Relaxed crystal structures

Li8SnB (I4/mmm), relaxed in PBE:
{"group": "I4/mmm", "cell": {"a": 4.618, "c": 32.449}, "sites": [["B", "4e", 0, 0, 0.024], ["Li", "8g", 0, 0.5, 0.0391], ["Li", "4e", 0, 0, 0.0958], ["Li", "4e", 0, 0, 0.403], ["Li", "8g", 0, 0.5, 0.1521], ["Sn", "4e", 0, 0, 0.1973], ["Li", "4e", 0, 0, 0.2962], ["Li", "4d", 0, 0.5, 0.25]]}
